Relaxed point defects in MoSe2WS2 (P-6m2)

Each is one defect in a periodic cell, named by the atoms that it adds and removes. Nearby atoms may have rearranged, and its site needn't be the most stable one. Unless it was free, the lattice is the bulk crystal's, which may come from another functional.

Mo in place of one Se atom (Mo10S18Se17W9, charge +2), loosely relaxed in r2SCAN+rVV10:
54
Lattice="9.697 0 0 4.8485 8.3978 0 0 0 12.8139" pbc="T T T"
Mo 3.078 1.818 0.041
Mo 6.408 1.855 0.071
Mo 4.741 4.6 0.112
Mo 11.217 4.646 0.096
Mo 7.934 4.659 0.083
Mo 9.591 7.438 0.087
Mo 12.84 7.411 0.078
Mo 6.315 7.594 0.101
Se 4.741 0.913 1.737
Se 8.151 0.881 1.755
Se 6.371 3.695 1.79
Se 9.58 3.785 1.815
Se 4.768 6.528 1.779
Se 11.22 6.525 1.773
Se 7.922 6.614 1.771
Mo 1.223 1.67 1.929
Se 3.056 3.639 1.862
S 3.33 1.841 4.844
S 6.559 1.849 4.82
S 9.854 1.834 4.801
S 4.942 4.647 4.832
S 8.175 4.65 4.826
S 11.417 4.655 4.831
S 9.793 7.449 4.829
S 13.027 7.44 4.823
S 6.562 7.453 4.834
W 8.189 0.917 6.342
W 1.732 0.91 6.387
W 4.957 0.916 6.368
W 3.333 3.718 6.372
W 6.566 3.714 6.362
W 9.805 3.72 6.352
W 4.948 6.518 6.367
W 8.183 6.518 6.366
W 11.415 6.521 6.364
S 3.342 1.849 7.918
S 6.579 1.844 7.896
S 9.791 1.851 7.889
S 4.948 4.646 7.908
S 8.183 4.642 7.897
S 11.405 4.648 7.905
S 6.563 7.436 7.914
S 9.796 7.444 7.909
S 13.028 7.457 7.899
Se 1.508 0.941 11.089
Se 7.924 0.856 11.126
Se 9.586 3.825 11.149
Se 4.772 0.9 11.201
Se 3.132 3.707 11.212
Se 6.347 3.71 11.215
Se 4.775 6.5 11.242
Se 11.213 6.504 11.217
Se 7.911 6.564 11.248
Mo 9.566 1.888 12.705

Mo in place of one Se atom (Mo10S18Se17W9, charge +1, atomic moments summing to 0.9 μB), loosely relaxed in r2SCAN+rVV10:
54
Lattice="9.697 0 0 4.8485 8.3978 0 0 0 12.8139" pbc="T T T"
Mo 3.028 1.835 0.043
Mo 6.411 1.862 0.079
Mo 4.752 4.611 0.108
Mo 7.956 4.655 0.078
Mo 11.223 4.664 0.05
Mo 9.594 7.45 0.079
Mo 12.845 7.412 0.067
Mo 6.313 7.588 0.093
Se 4.717 0.924 1.728
Se 11.222 6.522 1.748
Se 8.156 0.875 1.752
Se 3.042 3.637 1.808
Se 6.385 3.703 1.785
Se 9.642 3.73 1.779
Se 4.768 6.531 1.774
Se 7.934 6.601 1.756
Mo 1.145 1.468 2.06
S 3.328 1.846 4.847
S 9.852 1.835 4.802
S 6.556 1.851 4.824
S 4.939 4.65 4.834
S 8.172 4.654 4.826
S 11.414 4.659 4.832
S 13.024 7.443 4.825
S 6.561 7.456 4.837
S 9.789 7.452 4.833
W 8.186 0.919 6.345
W 1.729 0.913 6.391
W 4.953 0.919 6.372
W 3.329 3.722 6.376
W 6.563 3.718 6.364
W 9.802 3.723 6.354
W 4.945 6.521 6.37
W 8.18 6.52 6.37
W 11.412 6.524 6.368
S 6.576 1.848 7.9
S 3.34 1.854 7.922
S 9.788 1.854 7.891
S 4.946 4.65 7.912
S 8.179 4.645 7.901
S 11.401 4.651 7.909
S 6.56 7.438 7.919
S 9.793 7.448 7.913
S 13.026 7.46 7.903
Se 1.507 0.944 11.089
Se 7.947 0.884 11.147
Se 9.586 3.818 11.132
Se 4.76 0.93 11.222
Se 3.149 3.717 11.203
Se 6.362 3.711 11.221
Se 4.775 6.502 11.233
Se 11.211 6.536 11.191
Se 7.924 6.563 11.248
Mo 9.614 1.903 12.723

One W vacancy (Mo19S38Se38W18, charge -4), relaxed in r2SCAN+rVV10:
113
Lattice="-11.3132 -8.3978 0 -12.9293 5.5986 0 -6.4647 0 -12.8139" pbc="T T T"
Mo -17.78 -6.533 -12.808
Mo -27.474 -0.933 -12.806
Mo -17.779 4.662 -12.808
Se -16.162 -7.466 -11.114
Se -24.243 -4.67 -11.132
Se -21.011 -4.67 -11.131
Se -17.779 -4.668 -11.119
Se -14.543 -4.667 -11.118
Se -25.858 -1.868 -11.119
Se -22.627 -1.871 -11.131
Se -19.394 -1.868 -11.129
Se -16.159 -1.868 -11.129
Se -12.927 -1.865 -11.135
Se -9.698 -1.864 -11.132
Se -24.242 0.933 -11.129
Se -21.012 0.932 -11.13
Se -17.776 0.933 -11.126
Se -14.542 0.932 -11.134
Se -11.313 0.931 -11.139
Se -8.083 0.934 -11.121
Se -19.394 3.733 -11.119
Se -16.161 3.73 -11.121
S -22.678 -3.715 -7.955
S -19.453 -3.711 -7.952
S -12.862 -3.694 -7.957
S -9.653 -3.698 -7.955
S -17.77 -0.986 -7.954
S -14.535 -0.971 -7.951
S -24.189 -0.893 -7.953
S -21.01 -0.933 -7.959
S -19.385 1.803 -7.955
S -16.159 1.793 -7.953
S -9.761 1.9 -7.953
S -17.879 -6.479 -7.932
S -14.44 -6.464 -7.932
S -16.16 -3.798 -7.927
S -25.925 -3.7 -7.924
S -11.284 -0.905 -7.95
S -8.025 -0.897 -7.927
S -12.966 1.879 -7.949
S -17.779 4.554 -7.911
W -17.859 -4.666 -6.414
W -21.07 -4.637 -6.412
W -14.454 -4.649 -6.415
W -11.257 -4.625 -6.412
W -22.615 -1.853 -6.411
W -19.415 -1.867 -6.412
W -16.155 -1.916 -6.413
W -12.887 -1.851 -6.412
W -6.43 -1.947 -6.408
W -25.817 -1.787 -6.412
W -9.66 -1.836 -6.411
W -21.001 0.915 -6.411
W -17.774 0.868 -6.411
W -14.548 0.889 -6.411
W -11.348 0.959 -6.411
W -8.129 1.004 -6.413
W -16.205 3.648 -6.406
W -12.978 3.754 -6.411
S -17.866 -6.484 -4.907
S -14.447 -6.467 -4.904
S -11.26 -6.491 -4.87
S -16.159 -3.799 -4.899
S -22.677 -3.714 -4.868
S -19.45 -3.712 -4.872
S -12.864 -3.695 -4.867
S -9.654 -3.699 -4.867
S -4.848 -1.065 -4.883
S -17.769 -0.988 -4.87
S -14.535 -0.972 -4.873
S -21.01 -0.934 -4.864
S -11.284 -0.906 -4.873
S -8.026 -0.895 -4.895
S -19.386 1.799 -4.866
S -16.158 1.787 -4.867
S -12.966 1.879 -4.873
S -9.758 1.9 -4.87
S -14.61 4.702 -4.897
Se -12.926 -7.464 -1.695
Se -17.78 -4.668 -1.702
Se -14.544 -4.669 -1.699
Se -11.313 -4.67 -1.688
Se -8.082 -4.67 -1.685
Se -22.626 -1.868 -1.679
Se -19.398 -1.867 -1.685
Se -16.163 -1.871 -1.691
Se -12.929 -1.869 -1.689
Se -9.697 -1.869 -1.69
Se -6.464 -1.869 -1.7
Se -17.779 0.932 -1.691
Se -14.544 0.932 -1.689
Se -11.314 0.932 -1.687
Se -8.081 0.934 -1.702
Se -4.847 0.932 -1.705
Se -16.16 3.732 -1.7
Se -12.929 3.734 -1.687
Se -9.699 3.733 -1.688
Mo -14.543 -6.533 -0.009
Mo -19.394 -3.735 -0.002
Mo -16.163 -3.737 -0.005
Mo -12.929 -3.736 -0.002
Mo -9.697 -3.736 0.001
Mo -6.466 -3.734 -0.003
Mo -17.779 -0.936 -0.002
Mo -14.546 -0.935 -0.003
Mo -11.313 -0.935 -0.001
Mo -8.08 -0.933 -0.006
Mo -4.848 -0.936 -0.013
Mo -1.616 -0.932 -0.002
Mo -16.161 1.868 -0.005
Mo -12.929 1.867 0.001
Mo -9.695 1.865 -0.003
Mo -6.467 1.865 -0.013
